Relaxed point defects in CdSnGeO5 (C2/c)

Each is one defect in a periodic cell, named by the atoms that it adds and removes. Nearby atoms may have rearranged, and its site needn't be the most stable one. Unless it was free, the lattice is the bulk crystal's, which may come from another functional.

Sn in place of one O atom (Cd10Ge10O49Sn11, charge +4), loosely relaxed in r2SCAN:
80
Lattice="6.3721 4.4684 -6.7247 7.2353 4.4684 6.6844 10.2055 -4.4684 -0.0302" pbc="T T T"
O 13.585 1.816 -5.98
Cd 15.773 1.377 -5.547
Ge 12.415 2.824 -5.111
O 9.039 3.738 -5.036
O 11.238 1.854 -4.228
O 6.354 4.171 -4.115
O 13.18 3.874 -3.899
Sn 11.652 -0.009 -3.43
Sn 15.081 4.384 -3.379
Sn 8.273 4.37 -3.316
O 13.633 0.487 -2.961
O 10.203 4.894 -2.829
O 6.822 0.348 -2.659
O 12.098 -1.886 -2.641
O 8.687 2.556 -2.504
O 15.488 2.585 -2.389
Cd 14.466 -1.506 -2.231
O 17.598 0.792 -1.762
Cd 10.969 2.978 -1.784
Ge 10.992 -2.885 -1.714
O 4.052 0.838 -1.706
O 11.074 0.788 -1.689
Ge 14.203 1.578 -1.71
O 14.386 5.241 -1.733
Ge 10.887 6.065 -1.682
Cd 7.475 -1.519 -1.583
Ge 7.555 1.54 -1.595
Cd 17.445 2.958 -1.115
O 19.852 2.603 -0.965
O 9.777 -1.877 -0.869
O 6.314 2.611 -0.905
O 13.105 2.573 -0.773
O 14.804 0.274 -0.495
O 11.658 4.973 -0.533
O 1.417 0.513 -0.429
O 8.32 0.499 -0.381
O 18.36 4.978 -0.45
Sn 10.273 -0.001 -0.074
Sn 20.327 4.391 -0.059
Sn 13.623 4.469 -0.063
Sn 3.412 0.065 0.011
Sn 6.853 4.371 -0.035
O 22.318 3.822 0.252
O 15.602 3.875 0.39
O 5.367 -0.487 0.47
O 8.735 3.892 0.504
O 12.203 -0.713 0.575
O 14.142 6.338 0.718
Ge 14.08 -0.867 0.843
O 17.358 1.746 0.87
O 10.71 1.753 0.929
O 3.915 1.844 0.979
O 15.919 -0.757 1.519
Cd 16.361 5.985 1.458
Ge 12.94 7.334 1.527
O 19.641 3.596 1.614
O 9.76 -0.93 1.744
Ge 9.482 2.791 1.677
Ge 16.222 2.868 1.713
O 12.968 3.837 1.69
Cd 9.453 5.895 1.737
Cd 5.991 1.397 1.947
Cd 12.798 1.732 1.864
O 13.615 -0.297 2.538
O 8.288 1.773 2.498
O 11.821 6.374 2.513
Sn 11.728 -1.415 2.566
O 15.094 1.89 2.622
O 10.192 3.996 2.764
O 16.936 4.065 2.78
Sn 15.547 0.043 3.425
Sn 12.13 4.479 3.371
O 10.763 0.328 3.819
O 17.502 0.388 3.853
O 12.48 2.545 4.074
O 5.661 2.567 4.067
O 14.628 0.767 4.999
Ge 11.35 1.575 5.014
Cd 7.968 2.951 5.104
O 10.196 2.619 5.849

Sn in place of one O atom (Cd10Ge10O49Sn11, charge +6), loosely relaxed in r2SCAN:
80
Lattice="6.3721 4.4684 -6.7247 7.2353 4.4684 6.6844 10.2055 -4.4684 -0.0302" pbc="T T T"
O 13.663 1.788 -5.909
Cd 15.908 1.347 -5.675
Ge 12.395 2.767 -5.15
O 9.108 3.53 -5.099
O 11.207 1.794 -4.301
O 6.501 4.213 -4.144
O 13.119 3.912 -3.994
Sn 11.629 -0.018 -3.445
Sn 8.452 4.314 -3.44
O 13.62 0.538 -3.021
O 10.338 4.773 -2.827
O 12.104 -1.915 -2.71
O 6.855 0.48 -2.631
O 18.067 1.594 -2.603
O 15.607 2.777 -2.611
Cd 14.367 -1.463 -2.129
O 8.533 2.844 -2.092
Ge 14.444 1.602 -1.878
O 10.945 0.823 -1.79
O 14.267 5.291 -1.75
O 4.092 0.868 -1.679
Cd 11.061 2.953 -1.667
Ge 10.921 5.986 -1.668
Cd 7.413 -1.468 -1.487
Ge 7.553 1.538 -1.419
O 15.445 0.329 -1.095
O 9.857 -1.887 -0.88
O 13.348 2.526 -0.84
O 19.974 2.527 -0.807
Cd 17.694 2.929 -0.644
O 1.402 0.483 -0.493
O 11.681 4.898 -0.494
O 18.426 4.997 -0.55
O 8.367 0.367 -0.357
O 6.371 2.351 -0.341
Sn 3.382 -0.049 -0.06
Sn 10.356 -0.015 -0.131
Sn 13.658 4.444 -0.061
Sn 20.42 4.389 0.006
O 12.545 -0.302 0.177
Sn 6.685 4.26 0.206
O 5.363 -0.621 0.34
O 22.384 3.794 0.292
O 15.651 3.813 0.395
O 8.647 4.051 0.571
O 14.163 6.307 0.736
O 10.662 1.834 0.781
O 17.221 1.618 1.017
Ge 13.684 -1.171 1.176
O 3.615 1.572 1.225
Cd 16.401 5.829 1.356
O 15.437 -0.721 1.548
O 19.46 3.592 1.534
Cd 12.774 1.694 1.624
Ge 9.481 2.861 1.625
Ge 13.021 7.334 1.593
O 9.963 -0.948 1.702
O 13.071 3.814 1.715
Cd 5.914 1.341 1.778
Ge 16.07 2.801 1.812
Cd 9.565 5.923 1.752
O 8.226 1.852 2.373
O 14.887 1.759 2.573
O 11.861 6.434 2.582
O 10.26 4.001 2.727
O 13.147 -0.581 2.812
O 16.87 3.952 2.853
Sn 11.262 -1.243 3.179
Sn 8.554 0.083 3.291
Sn 12.194 4.515 3.368
Sn 15.438 0.011 3.501
O 17.412 0.376 3.806
O 10.611 0.566 3.765
O 5.617 2.553 4.057
O 12.547 2.594 4.068
Ge 18.223 1.549 4.883
Ge 11.394 1.661 4.988
O 14.63 0.806 5.065
Cd 7.844 2.973 5.192
O 10.141 2.594 5.774

Sn in place of one O atom (Cd10Ge10O49Sn11, charge -2), loosely relaxed in r2SCAN:
80
Lattice="6.3721 4.4684 -6.7247 7.2353 4.4684 6.6844 10.2055 -4.4684 -0.0302" pbc="T T T"
O 13.567 1.934 -6.142
O 8.912 3.665 -5.057
Ge 12.495 2.805 -5.014
Cd 15.693 1.526 -4.869
O 11.116 1.874 -4.393
O 17.98 1.778 -4.128
O 13.193 4.106 -4.032
O 6.325 3.874 -3.699
Sn 11.68 0.098 -3.473
O 13.476 1.309 -3.549
Sn 8.316 4.409 -3.318
O 6.865 0.494 -2.919
O 12.079 -1.87 -2.76
O 10.284 4.859 -2.742
O 15.599 2.769 -2.616
O 8.784 2.559 -2.512
Cd 14.368 -1.614 -1.985
Ge 14.149 1.892 -1.976
Cd 17.854 2.969 -1.951
Ge 11.006 -2.851 -1.742
O 4.205 0.692 -1.67
O 11.155 0.752 -1.674
O 17.889 0.792 -1.671
Ge 7.589 1.547 -1.7
O 14.511 5.358 -1.687
Ge 10.938 6.064 -1.623
Cd 10.804 2.963 -1.499
O 12.984 3.132 -1.385
O 9.729 -1.869 -1.04
O 19.945 2.612 -0.846
O 6.543 2.484 -0.669
O 18.419 4.842 -0.664
O 8.322 0.367 -0.618
O 1.542 0.484 -0.57
O 11.62 5.16 -0.274
Sn 14.32 0.272 -0.154
Sn 10.238 -0.103 -0.083
Sn 13.587 4.536 -0.072
Sn 20.407 4.471 -0.069
Sn 3.456 -0.032 0.048
Sn 17.037 0.051 -0.001
O 11.924 -1.121 0.324
O 5.373 -0.556 0.495
O 15.504 3.924 0.493
O 8.824 4.029 0.493
O 22.394 4.093 0.572
O 10.651 1.832 0.712
O 14.043 6.363 0.793
O 17.553 1.876 0.977
O 3.867 1.664 1.101
Cd 6.158 1.442 1.458
Cd 16.262 5.947 1.486
O 9.454 -0.77 1.618
Ge 9.524 2.867 1.621
O 12.87 3.673 1.604
O 19.738 3.718 1.62
Cd 9.508 5.98 1.648
Ge 12.814 -1.742 1.694
Ge 16.283 2.865 1.693
Ge 12.891 7.354 1.684
O 6.11 3.588 1.768
Cd 12.894 1.483 1.887
O 8.309 1.913 2.453
O 11.698 6.34 2.541
O 15.203 1.893 2.708
O 10.231 3.945 2.829
O 16.956 4.104 2.768
O 13.472 -0.664 2.956
Sn 8.745 0.105 3.284
Sn 12.169 4.441 3.305
Sn 15.558 -0.089 3.356
O 10.73 0.655 3.642
O 17.52 0.401 3.863
O 12.621 2.576 4.126
O 5.782 2.583 4.307
O 14.754 0.695 4.969
Ge 11.398 1.602 4.976
Cd 14.794 2.906 4.994
Cd 8.029 3.028 5.013
O 10.264 2.57 5.912

Sn in place of one O atom (Cd10Ge10O49Sn11, charge +3, atomic moments summing to 0.8 μB), relaxed in r2SCAN:
80
Lattice="6.3721 4.4684 -6.7247 7.2353 4.4684 6.6844 10.2055 -4.4684 -0.0302" pbc="T T T"
O 13.554 1.933 -6.004
Ge 12.418 2.918 -5.077
O 8.871 3.743 -5.061
Cd 15.621 1.481 -4.854
O 11.181 1.963 -4.246
O 17.88 1.799 -4.032
O 13.199 3.969 -3.893
O 6.25 3.799 -3.774
Sn 11.559 0.1 -3.458
Sn 8.214 4.398 -3.293
O 13.579 0.765 -3.053
Cd 14.211 -1.341 -2.911
O 11.971 -1.883 -2.833
O 6.856 0.564 -2.78
O 10.154 4.929 -2.839
O 15.549 2.623 -2.569
O 8.712 2.695 -2.278
Cd 10.986 2.988 -1.758
O 14.387 5.269 -1.753
O 17.543 0.728 -1.651
O 10.993 0.779 -1.692
Ge 14.344 1.635 -1.668
Ge 10.919 6.075 -1.737
Cd 7.587 -1.496 -1.594
O 4.205 1.035 -1.608
Ge 7.58 1.571 -1.545
Cd 17.584 2.963 -1.495
O 9.809 -1.856 -0.964
O 13.1 2.647 -0.915
O 19.981 2.596 -0.845
O 1.494 0.449 -0.679
O 18.422 4.882 -0.553
O 11.692 4.999 -0.583
O 8.3 0.397 -0.454
O 6.523 2.542 -0.444
Sn 14.55 -1.167 -0.283
Sn 13.608 4.44 -0.074
Sn 20.42 4.484 -0.065
Sn 10.266 -0.054 -0.039
Sn 3.377 0.029 0.005
Sn 7.177 4.435 0.161
O 15.559 3.787 0.264
O 12.26 -0.634 0.466
O 22.423 4.07 0.468
O 5.319 -0.33 0.58
O 9.036 4.056 0.669
O 14.161 6.3 0.672
O 10.743 1.789 0.859
O 17.491 1.854 0.889
O 3.741 1.871 1.107
O 15.823 -0.539 1.348
Cd 16.335 6.008 1.382
Ge 13.002 7.31 1.484
Ge 16.211 2.876 1.623
Cd 9.558 6.045 1.583
O 9.618 -0.829 1.681
O 12.917 3.727 1.69
O 19.803 3.767 1.678
Ge 9.662 2.809 1.797
Ge 12.625 -1.612 1.909
Cd 6.091 1.466 1.904
Cd 12.754 1.572 1.967
O 11.765 6.206 2.227
O 8.299 1.901 2.473
O 15.08 1.914 2.569
O 16.884 4.161 2.629
O 13.435 -0.41 2.912
O 10.271 3.853 3.078
Sn 8.778 0.008 3.309
Sn 15.445 0.034 3.324
Sn 12.197 4.498 3.413
O 17.435 0.367 3.722
O 10.717 0.641 3.733
O 5.643 2.562 3.939
O 12.647 2.656 4.271
Ge 18.153 1.561 4.85
Cd 8.101 2.954 4.874
O 14.788 0.78 5.01
Ge 11.425 1.612 5.02
O 10.288 2.597 5.951

Sn in place of one O atom (Cd10Ge10O49Sn11, charge +5, atomic moments summing to 0.7 μB), loosely relaxed in r2SCAN:
80
Lattice="6.3721 4.4684 -6.7247 7.2353 4.4684 6.6844 10.2055 -4.4684 -0.0302" pbc="T T T"
O 13.666 1.802 -5.888
Cd 15.915 1.37 -5.609
Ge 12.402 2.784 -5.127
O 9.082 3.562 -5.094
O 11.205 1.802 -4.295
O 6.473 4.168 -4.086
O 13.115 3.924 -3.964
Sn 17.681 3.029 -3.673
Sn 11.623 -0.017 -3.436
Sn 8.439 4.331 -3.412
O 13.606 0.529 -3.029
O 10.342 4.809 -2.845
O 12.1 -1.914 -2.694
O 6.843 0.48 -2.677
O 15.58 2.731 -2.621
O 17.982 1.473 -2.385
O 8.604 2.783 -2.16
Cd 14.366 -1.476 -2.128
Ge 14.402 1.605 -1.88
O 10.959 0.816 -1.77
O 4.093 0.849 -1.691
Cd 11.042 2.96 -1.668
O 14.32 5.281 -1.749
Ge 10.931 6.01 -1.675
Cd 7.424 -1.465 -1.513
Ge 7.555 1.543 -1.475
O 15.327 0.329 -1.022
O 9.867 -1.887 -0.853
O 13.311 2.536 -0.844
O 19.997 2.549 -0.802
Cd 17.674 2.981 -0.703
O 1.413 0.46 -0.51
O 11.685 4.912 -0.508
O 18.442 5.022 -0.507
O 8.34 0.373 -0.401
O 6.377 2.399 -0.435
Sn 3.393 -0.054 -0.059
Sn 10.329 -0.002 -0.116
Sn 13.656 4.442 -0.072
Sn 20.43 4.408 0.012
Sn 6.685 4.301 0.148
O 12.524 -0.3 0.255
O 22.395 3.824 0.316
O 5.371 -0.6 0.364
O 15.647 3.833 0.403
O 8.642 4.054 0.537
O 14.153 6.303 0.734
O 10.646 1.86 0.769
O 17.237 1.644 0.988
Ge 13.719 -1.157 1.205
O 3.693 1.593 1.17
Cd 16.404 5.858 1.35
O 15.496 -0.723 1.539
O 19.476 3.604 1.547
Ge 9.457 2.872 1.613
Ge 13.011 7.325 1.597
O 9.796 -0.844 1.703
Cd 12.759 1.668 1.662
O 13.026 3.797 1.689
Cd 9.552 5.933 1.724
Cd 5.949 1.358 1.773
Ge 16.091 2.807 1.802
O 8.224 1.859 2.388
O 14.904 1.78 2.573
O 11.833 6.417 2.561
O 10.229 4.007 2.723
O 13.277 -0.572 2.871
O 16.872 3.958 2.856
Sn 8.591 0.061 3.283
Sn 12.175 4.502 3.351
Sn 15.42 0.014 3.502
O 10.681 0.431 3.779
O 17.404 0.393 3.801
O 5.654 2.562 4.068
O 12.532 2.582 4.057
Ge 18.216 1.549 4.893
Ge 11.396 1.604 4.964
O 14.667 0.829 5.086
Cd 7.862 2.966 5.168
O 10.166 2.571 5.768

Sn in place of one O atom (Cd10Ge10O49Sn11, charge -1, atomic moments summing to 0.7 μB), loosely relaxed in r2SCAN:
80
Lattice="6.3721 4.4684 -6.7247 7.2353 4.4684 6.6844 10.2055 -4.4684 -0.0302" pbc="T T T"
O 13.56 1.923 -6.137
O 8.911 3.682 -5.059
Ge 12.48 2.8 -5.023
Cd 15.65 1.503 -4.868
O 11.105 1.868 -4.394
O 17.974 1.804 -4.092
O 13.202 4.085 -4.036
O 6.292 3.886 -3.74
O 13.463 1.281 -3.556
Sn 11.671 0.086 -3.489
Sn 8.279 4.404 -3.326
O 6.873 0.47 -2.895
O 12.123 -1.858 -2.755
O 10.227 4.863 -2.715
O 15.561 2.754 -2.591
O 8.761 2.568 -2.504
Ge 14.093 1.89 -1.977
Cd 4.288 2.877 -2.019
Ge 11.035 -2.854 -1.771
Cd 17.751 2.947 -1.825
O 4.216 0.72 -1.668
O 11.18 0.743 -1.674
O 17.732 0.746 -1.686
Ge 7.603 1.524 -1.688
O 14.5 5.358 -1.703
Ge 10.928 6.081 -1.642
Cd 10.775 2.959 -1.505
O 12.944 3.144 -1.392
O 9.799 -1.872 -0.999
O 19.906 2.62 -0.895
O 6.544 2.466 -0.657
O 8.353 0.367 -0.6
O 1.551 0.507 -0.565
O 18.398 4.853 -0.643
O 11.63 5.23 -0.272
Sn 10.271 -0.098 -0.067
Sn 14.259 0.238 -0.15
Sn 13.576 4.541 -0.082
Sn 20.389 4.463 -0.086
Sn 3.458 -0.013 0.045
Sn 6.897 4.423 0.053
O 12.084 -0.906 0.403
O 5.371 -0.546 0.496
O 15.497 3.902 0.456
O 8.875 4.011 0.476
O 22.376 4.064 0.53
O 10.689 1.827 0.727
O 14.068 6.358 0.784
O 17.49 1.833 0.898
O 3.87 1.688 1.109
Cd 16.277 5.951 1.446
Cd 6.136 1.433 1.518
O 9.499 -0.798 1.628
Ge 9.557 2.849 1.634
O 12.867 3.684 1.603
O 19.713 3.693 1.596
Cd 9.521 5.972 1.642
Ge 12.885 7.339 1.642
Ge 16.265 2.857 1.67
O 6.102 3.619 1.733
Ge 12.833 -1.742 1.767
Cd 12.887 1.507 1.964
O 8.31 1.903 2.424
O 11.711 6.332 2.53
O 15.205 1.891 2.705
O 16.96 4.08 2.742
O 10.23 3.947 2.839
O 13.524 -0.613 2.949
Sn 8.75 0.096 3.278
Sn 12.175 4.44 3.316
Sn 15.569 -0.068 3.36
O 10.727 0.649 3.651
O 17.542 0.402 3.836
O 12.621 2.576 4.143
O 5.77 2.567 4.233
O 14.783 0.709 4.982
Ge 11.387 1.605 4.981
Cd 14.817 2.905 5.035
Cd 8.027 3.028 5.028
O 10.256 2.587 5.907

Sn in place of one Cd atom (Cd9Ge10O50Sn11, charge +2), relaxed in r2SCAN:
80
Lattice="6.3721 4.4684 -6.7247 7.2353 4.4684 6.6844 10.2055 -4.4684 -0.0302" pbc="T T T"
O 13.765 1.835 -5.636
Sn 15.853 1.625 -5.053
Ge 12.45 2.894 -5.014
O 9.045 3.665 -5.038
O 17.926 1.807 -4.493
O 11.299 1.881 -4.135
O 13.115 4.135 -3.947
O 6.299 4.209 -3.948
Sn 11.666 -0.053 -3.375
Sn 8.301 4.503 -3.382
Sn 15.084 4.463 -3.377
O 15.358 2.373 -3
O 10.213 5.098 -2.976
O 6.818 0.519 -2.933
O 13.613 0.277 -2.83
O 8.702 2.646 -2.539
O 12.047 -1.858 -2.428
O 17.738 0.851 -1.758
Ge 14.327 1.506 -1.802
Cd 10.978 2.967 -1.802
O 4.177 0.736 -1.692
O 10.936 0.777 -1.714
Ge 7.562 1.573 -1.711
O 14.373 5.226 -1.712
Ge 10.966 6.088 -1.722
Ge 10.94 -2.957 -1.63
Cd 14.287 -1.561 -1.607
Cd 17.817 2.989 -1.42
O 13.243 2.628 -0.994
O 6.407 2.546 -0.788
O 20.09 2.625 -0.764
O 8.291 0.312 -0.683
O 1.476 0.278 -0.593
O 15.086 0.484 -0.583
O 11.634 4.855 -0.646
O 18.547 5.058 -0.476
O 9.936 -2.08 -0.417
Sn 13.596 4.468 -0.063
Sn 3.421 -0.073 -0.023
Sn 10.239 0.009 -0.042
Sn 6.797 4.453 -0.04
Sn 20.462 4.535 -0.006
O 5.389 -0.571 0.437
O 8.74 3.999 0.437
O 12.204 -0.359 0.538
O 15.57 4.02 0.471
O 22.457 4.265 0.563
O 3.79 1.855 0.748
O 17.411 1.889 0.728
O 13.991 6.389 0.73
O 10.608 1.851 0.81
Ge 12.864 -1.591 1.618
Cd 6.032 1.523 1.627
Ge 9.456 2.906 1.627
Ge 16.236 2.86 1.634
O 12.849 3.704 1.599
O 19.639 3.687 1.613
Cd 9.478 5.985 1.559
Cd 16.283 5.958 1.588
Ge 12.891 7.41 1.641
O 9.481 -0.779 1.657
Cd 12.821 1.519 1.699
O 6.032 3.696 1.66
O 15.041 1.86 2.486
O 11.706 6.417 2.479
O 8.353 1.895 2.573
O 10.14 4.104 2.736
O 16.927 3.962 2.838
O 13.548 -0.608 2.915
Sn 15.497 -0.007 3.329
Sn 12.089 4.511 3.261
O 17.412 0.562 3.79
O 10.662 0.246 4.025
O 12.453 2.534 3.956
O 5.796 2.659 4.239
Cd 14.738 3.003 4.71
Cd 8.038 2.936 4.89
O 14.794 0.867 5.025
Ge 11.395 1.558 4.988
O 10.221 2.54 5.849

Sn in place of one Cd atom (Cd9Ge10O50Sn11, charge +1, atomic moments summing to 0.9 μB), loosely relaxed in r2SCAN:
80
Lattice="6.3721 4.4684 -6.7247 7.2353 4.4684 6.6844 10.2055 -4.4684 -0.0302" pbc="T T T"
O 13.698 1.841 -5.751
Sn 15.843 1.624 -5.053
Ge 12.431 2.885 -5.049
O 9.06 3.664 -5.05
O 17.982 1.813 -4.399
O 11.278 1.884 -4.157
O 13.115 4.096 -3.952
O 6.346 3.99 -3.856
Sn 11.675 -0.029 -3.385
Sn 8.301 4.47 -3.379
Sn 15.079 4.487 -3.379
O 10.229 5.069 -2.967
O 6.834 0.505 -2.908
O 13.626 0.358 -2.847
O 15.427 2.487 -2.818
O 12.096 -1.846 -2.478
O 8.74 2.637 -2.51
Ge 14.329 1.552 -1.765
Cd 10.983 2.982 -1.805
Ge 10.949 -2.907 -1.673
O 4.173 0.762 -1.693
O 10.949 0.79 -1.718
O 17.748 0.824 -1.746
Ge 7.562 1.59 -1.707
O 14.355 5.246 -1.71
Ge 10.953 6.091 -1.72
Cd 14.305 -1.528 -1.631
Cd 17.759 2.985 -1.506
O 13.198 2.625 -0.948
O 6.4 2.56 -0.788
O 20.021 2.609 -0.816
O 9.873 -1.97 -0.602
O 1.463 0.344 -0.59
O 8.275 0.379 -0.621
O 15.072 0.49 -0.565
O 11.629 4.884 -0.616
O 18.507 5.02 -0.496
Sn 13.592 4.463 -0.055
Sn 3.408 -0.044 -0.03
Sn 10.239 0.029 -0.042
Sn 6.799 4.459 -0.032
Sn 20.441 4.492 -0.028
O 5.374 -0.539 0.43
O 15.573 3.986 0.439
O 12.196 -0.389 0.54
O 8.747 4.004 0.463
O 22.402 4.07 0.488
O 3.807 1.868 0.748
O 17.422 1.879 0.742
O 10.624 1.86 0.819
O 14.03 6.328 0.766
Ge 12.877 -1.599 1.639
Cd 6.045 1.511 1.597
Ge 9.458 2.896 1.64
Ge 16.244 2.859 1.629
O 12.856 3.685 1.615
O 19.63 3.68 1.612
Cd 9.478 5.971 1.582
Cd 16.279 5.951 1.564
Ge 12.885 7.339 1.643
O 9.471 -0.758 1.653
Cd 12.836 1.504 1.709
O 6.035 3.691 1.661
O 15.054 1.864 2.487
O 11.676 6.343 2.454
O 8.318 1.898 2.554
O 10.143 4.05 2.79
O 16.932 3.979 2.819
O 13.564 -0.575 2.901
Sn 15.513 0 3.328
Sn 12.102 4.488 3.283
O 17.441 0.565 3.766
O 10.674 0.331 3.949
O 12.504 2.556 4.022
O 5.789 2.659 4.24
Cd 14.781 3.001 4.803
Cd 8.022 2.96 4.907
O 14.786 0.845 5.014
Ge 11.396 1.576 4.99
O 10.211 2.565 5.837

One Cd vacancy (Cd23Ge24O120Sn24, charge -2), relaxed in r2SCAN:
191
Lattice="0.8632 0 13.4091 9.7739 -8.9368 -6.7348 9.7739 8.9368 -6.7348" pbc="T T T"
O 16.616 0.501 -9.605
O 15.103 -1.865 -9.325
Cd 17.48 -1.47 -8.677
Ge 13.939 -2.864 -8.453
O 13.899 0.79 -8.453
Cd 13.953 2.976 -8.48
Ge 17.349 1.61 -8.439
O 12.764 -1.871 -7.577
O 16.139 2.578 -7.562
O 14.634 -3.99 -7.277
O 18.022 0.434 -7.298
O 11.219 0.459 -7.263
Sn 13.183 0.002 -6.764
Sn 19.974 0 -6.766
Sn 9.779 4.457 -6.739
O 11.721 -4.998 -6.299
O 15.131 -0.469 -6.272
O 11.736 3.99 -6.246
O 10.205 -2.594 -5.964
O 17.028 -2.624 -5.91
O 13.611 1.86 -5.938
O 10.229 6.295 -5.88
Cd 12.435 -2.978 -5.17
Ge 12.408 -6.07 -5.069
O 9.026 -5.277 -5.075
Ge 9.031 -1.621 -5.07
Ge 15.849 -1.588 -5.107
O 12.431 -0.796 -5.087
Cd 9.031 1.473 -5.07
Cd 15.861 1.506 -5.124
Ge 12.439 2.864 -5.081
O 9.03 3.654 -5.071
O 15.821 3.696 -5.103
Ge 9.029 7.35 -5.073
Cd 12.395 5.976 -5.005
O 7.834 6.298 -4.254
O 7.842 -2.601 -4.207
O 14.679 -2.576 -4.22
O 11.255 1.855 -4.236
O 11.373 -7.005 -4.018
O 13.146 -4.85 -4.007
O 16.536 -0.439 -3.957
O 9.739 -0.488 -3.902
O 6.327 3.988 -3.891
O 13.13 3.989 -3.901
O 6.337 -4.997 -3.847
O 9.719 8.205 -3.71
Sn 8.318 -4.516 -3.424
Sn 15.088 -4.463 -3.435
Sn 11.698 -0.003 -3.404
Sn 18.497 0.001 -3.437
Sn 8.286 4.456 -3.401
O 10.272 -3.926 -2.958
O 6.844 0.46 -2.881
O 13.646 0.507 -2.934
O 10.247 4.911 -2.885
O 5.301 -1.864 -2.557
O 8.718 2.595 -2.571
O 15.536 2.609 -2.571
O 12.138 7.046 -2.586
O 12.151 -1.823 -2.525
O 8.763 -6.225 -2.366
Cd 10.997 -5.974 -1.858
Cd 14.379 -1.508 -1.768
O 17.74 0.754 -1.78
O 10.957 -8.178 -1.688
O 7.551 -3.684 -1.742
O 14.341 -3.702 -1.744
Ge 4.12 -2.859 -1.692
Ge 10.96 -2.865 -1.733
Cd 7.564 -1.513 -1.75
O 4.165 0.793 -1.688
O 10.948 0.794 -1.726
Ge 7.541 1.594 -1.714
Ge 14.371 1.578 -1.727
Cd 4.11 2.976 -1.666
Cd 10.965 2.972 -1.722
O 7.561 5.28 -1.727
Ge 10.951 6.059 -1.731
O 9.785 -1.869 -0.856
O 16.554 -1.89 -0.89
O 6.377 2.616 -0.864
O 2.953 -1.856 -0.828
O 13.214 2.582 -0.836
O 9.797 7.039 -0.824
O 4.845 -4.006 -0.557
O 11.646 -4.027 -0.59
O 15.064 0.398 -0.61
O 8.246 0.456 -0.556
O 11.663 4.906 -0.586
O 1.45 0.51 -0.529
Sn 6.807 -4.469 -0.06
Sn 13.599 -4.475 -0.063
Sn 17.074 -0.007 -0.069
Sn 3.382 0.011 -0.019
Sn 10.209 -0.002 -0.047
Sn 6.821 4.486 -0.049
Sn 13.611 4.473 -0.037
O 18.973 -0.744 0.232
O 8.747 -4.905 0.493
O 5.336 -0.459 0.497
O 12.162 -0.457 0.477
O 8.775 3.997 0.46
O 15.554 4.074 0.529
O 17.329 1.925 0.558
O 10.641 -7.081 0.815
O 7.218 -2.593 0.764
O 14.04 -2.61 0.766
O 3.828 1.864 0.818
O 10.637 1.861 0.78
Ge 9.462 -6.052 1.631
O 12.872 -5.237 1.628
Cd 9.458 -2.967 1.632
Cd 16.286 -2.961 1.566
Ge 6.05 -1.6 1.643
Ge 12.873 -1.599 1.628
O 9.458 -0.784 1.631
O 16.316 -0.767 1.615
Cd 12.882 1.503 1.617
Ge 9.461 2.867 1.634
Ge 16.291 2.863 1.602
O 6.086 3.689 1.631
O 12.841 3.688 1.634
O 9.464 8.147 1.634
O 2.603 -0.766 1.651
Cd 6.039 1.502 1.661
Cd 9.453 5.965 1.659
O 11.672 6.313 2.447
O 8.289 -7.076 2.462
O 4.877 -2.609 2.5
O 11.701 -2.594 2.496
O 8.286 1.858 2.485
O 15.097 1.862 2.453
O 10.171 -4.895 2.763
O 6.763 -0.469 2.803
O 13.59 -0.465 2.779
O 10.15 3.988 2.817
Sn 5.325 -4.474 3.325
Sn 12.112 -4.47 3.319
Sn 1.846 -0.003 3.334
Sn 8.72 -0.002 3.313
Sn 15.543 0.009 3.288
Sn 12.106 4.486 3.314
O 10.677 -8.524 3.844
O 7.276 -3.999 3.825
O 14.078 -4.011 3.821
O 10.682 0.456 3.822
O 14.064 4.946 3.81
O 3.857 0.398 3.868
O 7.263 4.893 3.861
O 12.556 -6.365 4.076
O 9.144 -1.862 4.135
O 5.708 2.576 4.091
O 12.55 2.613 4.126
O 9.118 7.024 4.072
Ge 11.356 -7.332 4.966
O 4.585 -3.698 5.008
O 11.379 -3.692 5.007
Ge 7.964 -2.866 4.992
Cd 4.55 -1.505 5.02
Cd 11.353 -1.519 5.035
O 7.979 0.791 4.992
Ge 4.554 1.574 4.986
Ge 11.385 1.594 4.979
Cd 7.96 2.968 4.995
O 11.364 5.277 4.993
Ge 7.971 6.055 5.003
Cd 7.927 -5.981 5.121
Cd 11.229 7.463 5.194
O 10.163 -6.233 5.622
O 6.783 -1.84 5.82
O 3.398 2.598 5.846
O 10.211 2.595 5.839
O 8.647 -3.953 6.196
O 5.281 0.492 6.182
O 8.682 4.914 6.157
Sn 10.599 -4.524 6.683
Sn 7.226 -0.002 6.67
O 2.389 -0.452 7.215
O 9.19 -0.468 7.185
O 5.794 3.999 7.176
O 4.251 -2.584 7.494
O 7.663 1.864 7.489
Ge 6.487 2.868 8.348
Cd 6.502 -2.978 8.389
Ge 3.079 -1.592 8.372
O 6.49 -0.789 8.353
Cd 3.071 1.507 8.381
O 5.314 1.861 9.203
O 3.791 -0.467 9.535
Sn 5.741 0.001 10.031
